Relaxed point defects in ZrGe2O6 (Pbcn)

Each is one defect in a periodic cell, named by the atoms that it adds and removes. Nearby atoms may have rearranged, and its site needn't be the most stable one. Unless it was free, the lattice is the bulk crystal's, which may come from another functional.

One interstitial Ge atom (Ge33O96Zr16, charge +3, atomic moments summing to 0.9 μB), loosely relaxed in r2SCAN:
145
Lattice="0 -10.5018 0 0 -5.2509 9.9298 -13.715 0 0" pbc="T T T"
O -8.1 -4.877 0.143
O -8.106 -10.144 0.172
O -12.468 -7.511 0.159
O -5.704 -3.075 0.245
O -12.481 -2.261 0.158
O -1.153 -5.713 0.341
O -1.144 -0.462 0.326
O -5.694 -8.321 0.355
O -10.43 -8.537 0.794
O -10.127 -5.916 0.79
O -10.448 -3.284 0.781
O -10.14 -0.671 0.814
Ge -4.511 -9.609 0.911
Ge -2.324 -7.02 0.88
Ge -4.526 -4.364 0.85
Ge -2.325 -1.762 0.862
Zr -13.693 -9.372 1.233
Zr -6.867 -6.725 1.242
Zr -0.004 -4.089 1.222
Zr -6.893 -1.459 1.195
Ge -9.222 -9.641 1.606
Ge -11.359 -7.021 1.588
Ge -9.234 -4.383 1.575
Ge -11.388 -1.765 1.607
O -3.579 -11.174 1.658
O -3.296 -8.523 1.738
O -3.578 -5.908 1.657
O -3.298 -3.285 1.677
O -12.546 -10.951 2.133
O -8.035 -8.326 2.116
O -12.506 -5.674 2.097
O -8.076 -3.029 2.059
O -5.622 -10.15 2.33
O -1.24 -2.269 2.31
O -1.275 -7.492 2.374
O -5.644 -4.873 2.352
O -8.093 -10.839 2.647
O -12.48 -8.217 2.638
O -8.103 -5.568 2.628
O -12.483 -2.974 2.641
O -5.736 -2.192 2.745
O -1.133 -10.065 2.804
O -1.144 -4.799 2.798
O -5.733 -7.401 2.859
Ge -4.509 -11.447 3.288
O -10.136 -9.812 3.285
O -10.453 -7.187 3.273
Ge -4.507 -6.084 3.265
O -10.12 -4.543 3.278
Ge -2.335 -3.509 3.337
O -10.445 -1.938 3.277
Ge -2.31 -8.809 3.352
Zr -6.92 -9.064 3.636
Zr -13.602 -6.367 3.636
Zr -6.987 -3.695 3.632
Zr -13.7 -11.659 3.704
Ge -9.24 -6.076 4.046
Ge -9.225 -11.339 4.086
O -3.563 -9.923 4.138
Ge -11.385 -8.734 4.096
Ge -11.368 -3.451 4.081
O -3.295 -12.528 4.161
O -3.622 -4.619 4.169
O -3.394 -7.238 4.32
O -8.063 -12.667 4.599
O -12.545 -10.053 4.615
O -8.056 -7.418 4.556
O -12.486 -4.784 4.612
O -5.607 -11.039 4.785
O -1.209 -8.265 4.792
O -1.205 -3.013 4.78
O -12.474 -12.759 5.139
O -8.089 -10.142 5.123
O -12.468 -7.505 5.12
O -5.506 -5.911 5.072
O -8.08 -4.896 5.127
O -1.018 -5.626 5.223
O -5.798 -3.174 5.247
O -1.149 -10.98 5.286
O -5.685 -8.544 5.286
Ge -2.272 -12.326 5.815
O -10.144 -11.168 5.764
Ge -4.473 -9.987 5.799
O -10.427 -8.541 5.759
Ge -1.983 -6.929 5.826
O -10.053 -5.951 5.807
Ge -4.539 -4.285 5.838
O -10.437 -3.277 5.76
Ge -4.545 -7.322 5.902
Zr -6.916 -12.012 6.214
Zr -13.677 -9.414 6.217
Zr -7.283 -6.691 6.23
Zr -13.632 -4.074 6.205
O -3.225 -13.838 6.631
Ge -11.373 -12.259 6.587
Ge -9.237 -9.673 6.571
O -3.394 -8.633 6.587
Ge -11.369 -7.021 6.579
O -3.448 -6.014 6.646
Ge -9.235 -4.339 6.591
O -3.526 -11.285 6.681
O -8.026 -13.576 7.105
O -12.549 -10.961 7.116
O -8.033 -8.356 7.094
O -12.536 -5.706 7.096
O -1.198 -12.787 7.286
O -5.607 -10.196 7.286
O -1.199 -7.574 7.309
O -5.48 -4.78 7.366
O -5.584 -7.296 7.506
O -12.457 -13.482 7.618
O -8.103 -10.861 7.605
O -12.461 -8.24 7.599
O -8.092 -5.528 7.662
O -1.142 -4.813 7.748
O -5.713 -12.675 7.768
O -1.183 -10.066 7.765
O -10.418 -12.468 8.242
O -10.142 -9.84 8.247
O -10.422 -7.21 8.249
Ge -2.289 -13.997 8.325
O -10.152 -4.584 8.252
Ge -4.525 -11.41 8.361
Ge -2.332 -8.776 8.353
Ge -4.475 -6.004 8.418
Zr -6.854 -14.244 8.705
Zr 0.001 -11.643 8.705
Zr -6.888 -9.087 8.694
Zr -13.675 -6.378 8.703
Ge -11.372 -13.98 9.063
O -3.274 -12.492 9.146
Ge -9.207 -11.369 9.054
O -3.585 -9.861 9.124
Ge -11.381 -8.741 9.051
O -3.298 -7.225 9.116
Ge -9.234 -6.099 9.088
O -3.509 -15.085 9.198
O -7.974 -7.398 9.5
O -12.542 -15.295 9.585
O -8.007 -12.656 9.586
O -12.57 -10.035 9.572
O -1.216 -13.494 9.785
O -5.638 -10.867 9.783
O -1.24 -8.24 9.763
O -5.636 -5.591 9.772

One interstitial Ge atom (Ge33O96Zr16, charge +1, atomic moments summing to 0.9 μB), loosely relaxed in r2SCAN:
145
Lattice="0 -10.5018 0 0 -5.2509 9.9298 -13.715 0 0" pbc="T T T"
O -8.096 -10.127 0.167
O -12.476 -7.498 0.161
O -8.094 -4.882 0.167
O -12.458 -2.259 0.183
O -5.705 -8.331 0.334
O -1.144 -5.694 0.303
O -5.707 -3.076 0.328
O -1.144 -0.44 0.363
O -10.444 -8.535 0.801
Ge -2.334 -6.982 0.825
O -10.126 -5.912 0.805
O -10.423 -3.287 0.815
O -10.128 -0.659 0.805
Ge -4.524 -9.638 0.872
Ge -4.531 -4.384 0.859
Ge -2.325 -1.734 0.9
Zr -13.702 -9.331 1.237
Zr -6.868 -6.71 1.22
Zr -13.679 -4.121 1.224
Zr -6.871 -1.478 1.237
Ge -9.218 -9.635 1.602
Ge -11.367 -7.003 1.607
Ge -9.191 -4.387 1.617
Ge -11.346 -1.763 1.61
O -3.565 -11.153 1.709
O -3.28 -8.526 1.651
O -3.585 -5.914 1.656
O -3.278 -3.294 1.652
O -12.508 -10.928 2.11
O -8.058 -8.3 2.107
O -12.523 -5.679 2.12
O -8.023 -3.069 2.136
O -1.204 -7.484 2.235
O -5.635 -4.883 2.302
O -1.237 -2.273 2.343
O -5.591 -10.112 2.355
O -8.092 -10.836 2.645
O -12.471 -8.209 2.648
O -8.094 -5.594 2.65
O -12.474 -2.963 2.654
O -1.122 -10.021 2.843
O -5.733 -7.415 2.794
O -1.153 -4.831 2.763
O -5.724 -2.165 2.813
Ge -4.524 -11.402 3.347
O -10.122 -9.811 3.291
Ge -2.294 -8.648 3.259
O -10.439 -7.183 3.287
Ge -4.544 -6.121 3.325
O -10.131 -4.561 3.291
Ge -2.354 -3.56 3.292
O -10.434 -1.936 3.292
Zr -13.621 -11.674 3.638
Zr -6.953 -8.991 3.654
Zr -13.684 -6.363 3.704
Zr -6.876 -3.769 3.711
O -3.314 -12.549 4.137
Ge -9.194 -11.349 4.102
Ge -11.357 -8.71 4.089
O -3.294 -7.217 4.143
Ge -9.213 -6.08 4.094
O -3.599 -4.63 4.14
Ge -11.362 -3.474 4.107
O -3.447 -9.828 4.262
O -8.023 -12.665 4.617
O -12.551 -10.024 4.592
O -1.12 -8.048 4.647
O -8.07 -7.401 4.618
O -12.524 -4.79 4.623
O -5.613 -10.862 4.798
O -5.666 -5.627 4.779
O -1.286 -3.217 4.791
O -12.479 -12.767 5.122
O -8.089 -10.134 5.131
O -8.101 -4.872 5.141
O -1.133 -11.332 5.24
O -5.825 -8.26 5.239
O -12.439 -7.491 5.154
O -1.102 -5.676 5.305
O -5.714 -3.096 5.29
Ge -2.38 -12.608 5.787
O -10.138 -11.157 5.766
Ge -4.781 -9.533 5.827
O -10.45 -8.545 5.797
Ge -2.301 -6.919 5.792
O -10.131 -5.891 5.78
Ge -4.577 -4.444 5.811
O -10.43 -3.271 5.776
Ge -2.185 -9.939 5.874
Zr -6.883 -12.012 6.21
Zr -13.534 -9.243 6.213
Zr -6.932 -6.696 6.211
Zr -13.673 -4.127 6.221
Ge -11.37 -12.253 6.579
O -3.423 -11.212 6.587
Ge -9.2 -9.639 6.585
Ge -11.339 -6.979 6.601
O -3.606 -5.94 6.623
Ge -9.206 -4.368 6.592
O -3.357 -13.881 6.687
O -3.436 -8.544 6.691
O -8.012 -13.578 7.113
O -12.552 -10.944 7.091
O -8.022 -8.329 7.105
O -12.537 -5.692 7.122
O -1.248 -12.865 7.273
O -5.639 -10.185 7.292
O -1.285 -7.528 7.265
O -5.653 -4.91 7.282
O -12.47 -13.466 7.611
O -8.102 -10.857 7.609
O -8.11 -5.594 7.624
O -12.484 -8.161 7.668
O -5.675 -12.674 7.763
O -1.143 -10.043 7.846
O -5.725 -7.423 7.763
O -1.158 -4.843 7.786
Ge -2.322 -14.044 8.347
O -10.43 -12.449 8.252
Ge -4.516 -11.379 8.34
O -10.138 -9.823 8.26
O -10.415 -7.2 8.263
Ge -4.538 -6.129 8.313
O -10.146 -4.57 8.257
Ge -2.325 -8.692 8.411
Zr -6.854 -14.266 8.695
Zr -13.711 -11.657 8.668
Zr -6.885 -9.002 8.701
Zr -13.701 -6.376 8.703
O -3.584 -15.108 9.137
Ge -11.376 -13.97 9.061
O -3.271 -12.475 9.108
Ge -9.2 -11.356 9.062
O -3.573 -9.843 9.126
Ge -11.356 -8.726 9.084
Ge -9.197 -6.093 9.07
O -3.286 -7.2 9.156
O -12.561 -15.278 9.58
O -8.008 -12.658 9.573
O -12.547 -10.039 9.568
O -8.021 -7.408 9.59
O -1.22 -13.49 9.75
O -5.633 -10.856 9.752
O -1.202 -8.197 9.789
O -5.629 -5.616 9.775

O in place of one Zr atom (Ge32O97Zr15, charge -2), loosely relaxed in r2SCAN:
144
Lattice="0 -10.5018 0 0 -5.2509 9.9298 -13.715 0 0" pbc="T T T"
O -12.343 -7.384 0.036
O -8.077 -10.14 0.182
O -8.093 -4.896 0.17
O -12.468 -2.286 0.211
O -5.712 -8.33 0.333
O -5.7 -3.087 0.34
O -1.167 -5.64 0.355
O -1.214 -0.461 0.485
O -10.432 -8.565 0.826
O -10.123 -5.945 0.835
Ge -4.524 -4.417 0.849
O -10.415 -3.31 0.817
O -10.084 -0.702 0.831
Ge -4.521 -9.63 0.85
Ge -2.287 -7.019 0.851
Ge -2.424 -1.845 0.909
Zr -6.864 -6.736 1.24
Zr -13.695 -4.091 1.249
Zr -6.864 -1.483 1.245
O -0.924 -9.814 1.365
Ge -9.209 -9.65 1.634
Ge -11.431 -7.067 1.609
O -3.595 -5.929 1.649
Ge -9.199 -4.421 1.629
Ge -11.34 -1.782 1.646
O -3.608 -11.183 1.674
O -3.312 -8.53 1.66
O -3.311 -3.32 1.696
O -8.009 -8.342 2.148
O -12.552 -5.685 2.116
O -8.004 -3.103 2.142
O -12.425 -11.026 2.263
O -5.623 -10.13 2.312
O -5.624 -4.885 2.314
O -1.256 -2.27 2.332
O -1.383 -7.377 2.427
O -8.083 -10.865 2.667
O -12.501 -8.144 2.7
O -8.075 -5.62 2.666
O -12.449 -3.037 2.674
O -1.259 -10.124 2.752
O -5.711 -7.41 2.821
O -1.128 -4.769 2.829
O -5.71 -2.159 2.822
Ge -4.524 -11.358 3.348
O -10.121 -9.837 3.316
Ge -2.384 -8.661 3.32
O -10.399 -7.215 3.302
Ge -4.517 -6.104 3.337
O -10.119 -4.604 3.308
O -10.366 -2.017 3.307
Ge -2.313 -3.498 3.367
Zr -13.592 -11.663 3.674
Zr -6.863 -9.022 3.726
Zr -13.679 -6.432 3.678
Zr -6.861 -3.772 3.732
O -3.289 -12.464 4.149
Ge -9.2 -11.366 4.117
O -3.578 -9.825 4.136
Ge -11.409 -8.727 4.061
Ge -9.194 -6.126 4.114
Ge -11.354 -3.513 4.123
O -3.353 -7.22 4.209
O -3.571 -4.585 4.153
O -7.997 -12.667 4.633
O -12.551 -10.035 4.646
O -7.997 -7.421 4.639
O -12.542 -4.808 4.637
O -5.619 -10.858 4.796
O -1.266 -8.28 4.789
O -5.619 -5.602 4.798
O -1.237 -3.003 4.807
O -12.445 -12.774 5.13
O -8.09 -10.143 5.146
O -8.091 -4.897 5.146
O -1.152 -10.938 5.218
O -12.497 -7.533 5.166
O -5.707 -8.339 5.304
O -1.151 -5.732 5.282
O -5.694 -3.082 5.297
Ge -2.309 -12.238 5.794
O -10.134 -11.178 5.785
Ge -4.504 -9.63 5.818
O -10.435 -8.549 5.777
Ge -2.32 -7.017 5.836
O -10.125 -5.934 5.797
Ge -4.502 -4.38 5.828
O -10.409 -3.303 5.779
Zr -6.861 -11.977 6.21
Zr -13.707 -9.359 6.206
Zr -6.849 -6.73 6.207
Zr -0.004 -4.125 6.207
O -3.276 -13.777 6.631
Ge -11.371 -12.283 6.615
O -3.571 -11.156 6.609
Ge -9.208 -9.644 6.591
O -3.292 -8.527 6.644
Ge -11.38 -7.035 6.586
O -3.568 -5.907 6.641
Ge -9.199 -4.398 6.606
O -7.995 -13.594 7.103
O -12.568 -10.982 7.115
O -8.013 -8.338 7.115
O -12.564 -5.72 7.069
O -1.219 -12.74 7.224
O -5.616 -10.126 7.272
O -1.23 -7.495 7.289
O -5.613 -4.873 7.28
O -12.46 -13.527 7.589
O -8.094 -10.858 7.626
O -12.467 -8.228 7.633
O -8.077 -5.616 7.625
O -5.711 -12.653 7.776
O -1.165 -10.028 7.78
O -5.699 -7.401 7.787
O -1.154 -4.771 7.816
O -10.375 -12.493 8.217
Ge -2.321 -13.931 8.314
Ge -4.518 -11.343 8.29
O -10.143 -9.835 8.27
Ge -2.314 -8.703 8.304
O -10.429 -7.207 8.273
Ge -4.509 -6.087 8.304
O -10.109 -4.573 8.278
Zr -6.865 -14.265 8.69
Zr -0.016 -11.668 8.73
Zr -6.862 -9.019 8.693
Zr -13.592 -6.249 8.769
O -3.568 -15.063 9.119
Ge -11.434 -14.026 9.116
O -3.328 -12.432 9.108
Ge -9.219 -11.376 9.076
O -3.58 -9.8 9.106
Ge -11.381 -8.734 9.081
O -3.294 -7.189 9.131
Ge -9.199 -6.101 9.076
O -12.474 -15.396 9.55
O -8.008 -12.67 9.592
O -12.581 -10.013 9.583
O -8.003 -7.414 9.589
O -1.228 -13.329 9.666
O -5.634 -10.854 9.746
O -1.254 -8.169 9.786
O -5.616 -5.607 9.76

O in place of one Zr atom (Ge32O97Zr15, charge -4), loosely relaxed in r2SCAN:
144
Lattice="0 -10.5018 0 0 -5.2509 9.9298 -13.715 0 0" pbc="T T T"
O -12.322 -7.388 0.038
O -1.611 -0.479 0.146
O -8.062 -10.126 0.188
O -13.327 -9.948 0.224
O -8.093 -4.881 0.182
O -12.48 -2.259 0.206
O -5.721 -8.34 0.349
O -1.166 -5.679 0.382
O -5.725 -3.103 0.354
O -10.368 -8.513 0.837
O -10.13 -5.925 0.837
O -10.407 -3.299 0.799
Ge -4.517 -9.654 0.856
Ge -2.298 -7.051 0.883
Ge -4.529 -4.424 0.854
Ge -2.441 -1.825 0.854
O -10.004 -0.734 0.871
Zr -0.006 -4.076 1.248
Zr -6.861 -6.734 1.252
Zr -6.867 -1.476 1.251
Ge -9.199 -9.649 1.647
Ge -11.433 -7.059 1.625
Ge -9.212 -4.411 1.64
O -3.687 -11.221 1.678
O -3.303 -8.561 1.659
O -3.607 -5.944 1.656
O -3.329 -3.32 1.697
Ge -11.327 -1.792 1.651
O -12.57 -5.699 2.117
O -8.012 -3.096 2.15
O -8 -8.337 2.155
O -12.31 -10.997 2.306
O -5.656 -10.126 2.312
O -5.631 -4.899 2.317
O -1.26 -2.272 2.281
O -1.385 -7.376 2.448
O -12.42 -3.059 2.616
O -8.069 -10.855 2.691
O -12.484 -8.142 2.713
O -8.084 -5.613 2.67
O -1.243 -10.102 2.831
O -5.714 -7.416 2.832
O -1.138 -4.76 2.832
O -5.732 -2.162 2.838
O -10.1 -9.811 3.336
Ge -2.288 -8.768 3.302
O -10.394 -7.198 3.305
O -10.131 -4.589 3.315
O -10.343 -2.026 3.314
Ge -4.531 -11.352 3.352
Ge -4.499 -6.125 3.351
Ge -2.315 -3.477 3.358
Zr -0.031 -11.443 3.547
Zr -6.868 -9.028 3.733
Zr -13.696 -6.433 3.688
Zr -6.853 -3.775 3.727
O -3.292 -12.451 4.148
Ge -9.206 -11.359 4.125
O -3.616 -9.819 4.139
Ge -11.403 -8.705 4.093
Ge -9.209 -6.107 4.124
O -3.58 -4.578 4.148
Ge -11.397 -3.476 4.111
O -3.345 -7.234 4.214
O -8.001 -12.662 4.644
O -8.008 -7.41 4.639
O -12.544 -4.804 4.627
O -12.549 -9.992 4.685
O -5.643 -10.865 4.798
O -1.256 -8.266 4.824
O -5.626 -5.603 4.791
O -1.269 -3.004 4.818
O -12.477 -12.754 5.102
O -8.093 -4.886 5.141
O -8.093 -10.141 5.163
O -12.486 -7.485 5.163
O -1.138 -10.938 5.339
O -5.724 -8.343 5.312
O -1.162 -5.73 5.279
O -5.703 -3.084 5.3
Ge -2.302 -12.248 5.815
O -10.146 -11.161 5.787
Ge -4.512 -9.64 5.812
O -10.419 -8.512 5.775
Ge -2.324 -7.026 5.831
O -10.138 -5.911 5.813
Ge -4.503 -4.383 5.827
O -10.417 -3.288 5.778
Zr -6.868 -11.97 6.214
Zr -0.02 -9.361 6.241
Zr -6.856 -6.721 6.204
Zr -13.714 -4.12 6.197
O -3.303 -13.77 6.637
Ge -11.42 -12.267 6.563
O -3.593 -11.174 6.613
Ge -9.226 -9.623 6.593
O -3.308 -8.552 6.638
Ge -11.436 -6.983 6.62
O -3.588 -5.921 6.635
Ge -9.192 -4.383 6.592
O -7.983 -13.59 7.101
O -8.023 -8.332 7.119
O -12.626 -5.701 7.117
O -12.573 -10.992 7.151
O -1.237 -12.745 7.262
O -5.628 -10.135 7.272
O -1.275 -7.499 7.319
O -5.64 -4.895 7.257
O -12.443 -13.528 7.606
O -8.096 -10.845 7.63
O -12.43 -8.282 7.589
O -8.066 -5.622 7.62
O -1.199 -4.735 7.742
O -5.721 -12.661 7.782
O -1.181 -10.051 7.813
O -5.735 -7.413 7.779
O -10.353 -12.45 8.195
Ge -2.339 -13.95 8.339
Ge -4.523 -11.355 8.297
O -10.138 -9.813 8.281
Ge -2.343 -8.724 8.309
O -10.435 -7.175 8.284
Ge -4.523 -6.113 8.299
O -10.034 -4.529 8.269
Zr -6.848 -14.276 8.691
Zr -0.041 -11.681 8.747
Zr -6.865 -9.021 8.688
Zr -0.065 -6.181 8.927
O -3.668 -15.043 9.066
Ge -11.29 -13.889 9.069
O -3.35 -12.451 9.12
Ge -9.203 -11.339 9.087
O -3.594 -9.854 9.116
Ge -11.411 -8.714 9.075
O -3.437 -7.322 9.112
Ge -9.181 -6.096 9.078
O -12.019 -15.472 9.566
O -8.007 -12.656 9.592
O -12.584 -10.008 9.598
O -7.992 -7.413 9.587
O -1.261 -13.351 9.703
O -5.654 -10.865 9.75
O -1.296 -8.28 9.792
O -5.646 -5.62 9.752

O in place of one Zr atom (Ge32O97Zr15, charge -1, atomic moments summing to 0.9 μB), loosely relaxed in r2SCAN:
144
Lattice="0 -10.5018 0 0 -5.2509 9.9298 -13.715 0 0" pbc="T T T"
O -12.358 -7.396 0.046
O -8.082 -10.139 0.181
O -8.093 -4.895 0.17
O -12.483 -2.276 0.223
O -5.71 -8.326 0.333
O -1.161 -5.644 0.35
O -5.696 -3.083 0.34
O -1.297 -0.339 0.471
Ge -4.53 -9.634 0.848
O -10.436 -8.568 0.828
Ge -2.288 -7.013 0.848
O -10.126 -5.942 0.832
Ge -4.528 -4.419 0.846
O -10.426 -3.314 0.815
O -10.095 -0.699 0.827
Ge -2.439 -1.864 0.911
Zr -6.865 -6.733 1.238
Zr -13.695 -4.088 1.244
Zr -6.868 -1.48 1.242
O -0.669 -10.009 1.462
Ge -9.205 -9.646 1.633
O -3.287 -8.553 1.645
Ge -11.429 -7.064 1.605
O -3.595 -5.93 1.648
Ge -9.197 -4.424 1.626
Ge -11.328 -1.8 1.629
O -3.612 -11.196 1.673
O -3.302 -3.327 1.699
O -8.011 -8.336 2.147
O -12.553 -5.68 2.115
O -8.017 -3.095 2.142
O -12.41 -10.976 2.252
O -5.62 -10.128 2.312
O -5.626 -4.88 2.312
O -1.243 -2.239 2.319
O -1.372 -7.383 2.417
O -8.088 -10.861 2.665
O -1.265 -10.149 2.73
O -12.506 -8.14 2.702
O -8.079 -5.617 2.666
O -12.459 -3.007 2.683
O -5.706 -7.41 2.818
O -1.128 -4.759 2.822
O -5.715 -2.159 2.822
Ge -4.528 -11.361 3.345
O -10.132 -9.835 3.31
Ge -2.412 -8.62 3.321
O -10.408 -7.206 3.306
Ge -4.528 -6.093 3.335
O -10.122 -4.592 3.304
O -10.403 -1.982 3.312
Ge -2.315 -3.499 3.367
Zr -13.612 -11.704 3.75
Zr -6.862 -9.019 3.724
Zr -13.68 -6.43 3.68
Zr -6.868 -3.77 3.731
O -3.284 -12.466 4.146
Ge -9.197 -11.355 4.118
O -3.558 -9.828 4.126
Ge -11.408 -8.721 4.061
Ge -9.193 -6.123 4.115
Ge -11.356 -3.515 4.126
O -3.354 -7.207 4.204
O -3.57 -4.584 4.154
O -8.007 -12.666 4.631
O -12.567 -10.053 4.617
O -7.998 -7.421 4.638
O -12.545 -4.806 4.636
O -5.609 -10.854 4.795
O -1.269 -8.288 4.778
O -5.623 -5.598 4.796
O -1.226 -2.991 4.796
O -12.453 -12.778 5.146
O -8.09 -10.14 5.145
O -8.096 -4.894 5.145
O -1.152 -10.957 5.226
O -12.502 -7.545 5.169
O -5.7 -8.334 5.299
O -1.151 -5.731 5.282
O -5.696 -3.077 5.295
Ge -2.326 -12.254 5.808
O -10.139 -11.173 5.782
Ge -4.503 -9.629 5.817
O -10.441 -8.555 5.778
Ge -2.321 -7.015 5.839
O -10.132 -5.931 5.794
Ge -4.509 -4.379 5.826
O -10.414 -3.298 5.778
Zr -6.86 -11.975 6.209
Zr -13.708 -9.358 6.216
Zr -6.85 -6.727 6.209
Zr -0.008 -4.124 6.201
O -3.272 -13.783 6.63
Ge -11.362 -12.28 6.626
O -3.567 -11.153 6.611
Ge -9.204 -9.644 6.593
O -3.289 -8.526 6.642
Ge -11.37 -7.042 6.582
O -3.569 -5.906 6.64
Ge -9.2 -4.396 6.605
O -7.999 -13.59 7.103
O -12.57 -10.981 7.111
O -8.013 -8.335 7.114
O -12.561 -5.722 7.067
O -1.218 -12.754 7.231
O -5.613 -10.126 7.269
O -1.226 -7.503 7.277
O -5.615 -4.872 7.277
O -12.459 -13.533 7.596
O -8.093 -10.857 7.624
O -12.473 -8.223 7.636
O -8.082 -5.614 7.623
O -5.709 -12.654 7.775
O -1.161 -10.027 7.779
O -5.695 -7.404 7.786
O -1.151 -4.785 7.823
O -10.379 -12.488 8.223
Ge -2.32 -13.937 8.325
Ge -4.519 -11.342 8.289
O -10.144 -9.836 8.267
Ge -2.31 -8.703 8.302
O -10.436 -7.206 8.277
Ge -4.514 -6.084 8.301
O -10.119 -4.577 8.276
Zr -6.865 -14.267 8.689
Zr -0.01 -11.675 8.729
Zr -6.861 -9.019 8.691
Zr -13.586 -6.27 8.737
O -3.575 -15.06 9.115
Ge -11.432 -14.029 9.121
O -3.315 -12.426 9.102
Ge -9.214 -11.374 9.074
O -3.573 -9.796 9.11
Ge -11.382 -8.741 9.074
O -3.278 -7.171 9.131
Ge -9.196 -6.101 9.073
O -12.489 -15.402 9.555
O -8.009 -12.671 9.591
O -12.579 -10.016 9.583
O -8.006 -7.417 9.589
O -1.23 -13.359 9.696
O -5.632 -10.853 9.743
O -1.249 -8.156 9.788
O -5.62 -5.607 9.759

O in place of one Zr atom (Ge32O97Zr15, charge -3, atomic moments summing to 0.9 μB), loosely relaxed in r2SCAN:
144
Lattice="0 -10.5018 0 0 -5.2509 9.9298 -13.715 0 0" pbc="T T T"
O -12.325 -7.366 0.036
O -1.532 -0.529 0.133
O -8.084 -10.125 0.18
O -8.092 -4.872 0.183
O -12.479 -2.227 0.19
O -5.715 -8.342 0.344
O -1.166 -5.689 0.374
O -5.719 -3.108 0.35
O -13.157 -9.937 0.565
O -10.4 -8.525 0.829
O -10.132 -5.921 0.838
O -10.407 -3.289 0.799
O -10.092 -0.684 0.824
Ge -4.515 -9.653 0.855
Ge -2.286 -7.066 0.885
Ge -4.53 -4.436 0.855
Ge -2.443 -1.84 0.853
Zr -6.857 -1.483 1.248
Zr -6.859 -6.736 1.254
Zr -0.014 -4.089 1.253
Ge -9.206 -9.648 1.641
Ge -11.439 -7.044 1.63
Ge -9.209 -4.407 1.642
O -3.662 -11.216 1.672
O -3.296 -8.565 1.659
O -3.599 -5.952 1.656
O -3.324 -3.329 1.69
Ge -11.325 -1.809 1.654
O -12.574 -5.69 2.126
O -8.008 -8.339 2.152
O -8.012 -3.094 2.151
O -12.331 -11.005 2.288
O -5.648 -10.134 2.31
O -5.628 -4.903 2.318
O -1.259 -2.283 2.273
O -1.376 -7.382 2.45
O -12.422 -3.062 2.613
O -8.089 -10.866 2.666
O -12.489 -8.13 2.718
O -8.083 -5.612 2.669
O -1.234 -10.109 2.829
O -5.709 -7.419 2.831
O -1.146 -4.766 2.837
O -5.72 -2.166 2.835
Ge -4.525 -11.353 3.349
O -10.111 -9.81 3.325
Ge -2.285 -8.77 3.302
O -10.395 -7.194 3.305
Ge -4.499 -6.124 3.349
O -10.131 -4.585 3.312
O -10.352 -2.014 3.306
Ge -2.323 -3.482 3.361
Zr -0.054 -11.465 3.571
Zr -6.861 -9.022 3.729
Zr -13.701 -6.434 3.693
Zr -6.852 -3.774 3.728
O -3.287 -12.453 4.147
Ge -9.203 -11.354 4.118
O -3.605 -9.821 4.138
Ge -11.407 -8.701 4.089
Ge -9.205 -6.106 4.122
Ge -11.394 -3.478 4.109
O -3.34 -7.233 4.21
O -3.581 -4.581 4.152
O -8.002 -12.658 4.64
O -8.008 -7.409 4.639
O -12.542 -4.802 4.638
O -12.551 -10.003 4.668
O -5.637 -10.866 4.796
O -1.26 -8.265 4.83
O -5.622 -5.604 4.794
O -1.263 -3.001 4.811
O -12.479 -12.757 5.097
O -8.095 -4.885 5.144
O -8.094 -10.134 5.151
O -12.493 -7.493 5.171
O -1.142 -10.945 5.34
O -5.718 -8.343 5.312
O -1.158 -5.724 5.3
O -5.699 -3.083 5.303
Ge -2.307 -12.258 5.821
O -10.144 -11.153 5.777
Ge -4.511 -9.644 5.811
O -10.434 -8.515 5.78
Ge -2.332 -7.021 5.822
O -10.143 -5.908 5.807
Ge -4.504 -4.384 5.83
O -10.415 -3.279 5.77
Zr -6.865 -11.973 6.213
Zr -0.009 -9.366 6.222
Zr -6.858 -6.72 6.205
Zr -13.705 -4.116 6.201
Ge -11.418 -12.251 6.543
O -3.283 -13.789 6.642
O -3.589 -11.18 6.617
Ge -9.221 -9.617 6.588
O -3.301 -8.551 6.638
Ge -11.428 -6.986 6.613
O -3.581 -5.921 6.643
Ge -9.204 -4.382 6.592
O -8 -13.587 7.107
O -12.566 -10.972 7.14
O -8.025 -8.324 7.117
O -12.618 -5.709 7.125
O -1.227 -12.757 7.262
O -5.62 -10.139 7.273
O -1.276 -7.489 7.329
O -5.636 -4.892 7.265
O -12.425 -13.504 7.593
O -8.093 -10.836 7.626
O -12.464 -8.254 7.613
O -8.088 -5.611 7.623
O -5.718 -12.668 7.782
O -1.18 -10.048 7.797
O -5.732 -7.41 7.781
O -1.139 -4.742 7.795
O -10.343 -12.425 8.189
Ge -2.323 -13.958 8.347
Ge -4.519 -11.369 8.3
O -10.137 -9.805 8.276
Ge -2.358 -8.745 8.303
O -10.441 -7.176 8.276
Ge -4.522 -6.113 8.301
O -10.097 -4.539 8.267
Zr -6.854 -14.273 8.691
Zr -0.041 -11.669 8.739
Zr -6.86 -9.017 8.683
Zr -0.12 -6.324 8.84
O -3.632 -15.068 9.083
Ge -11.265 -13.828 9.056
O -3.329 -12.462 9.119
Ge -9.192 -11.321 9.088
O -3.592 -9.866 9.116
Ge -11.405 -8.71 9.071
O -3.422 -7.32 9.115
Ge -9.191 -6.097 9.078
O -12.277 -15.354 9.476
O -8.013 -12.651 9.595
O -12.581 -9.994 9.599
O -8.006 -7.409 9.595
O -1.227 -13.382 9.711
O -5.65 -10.875 9.75
O -1.285 -8.288 9.769
O -5.642 -5.617 9.752
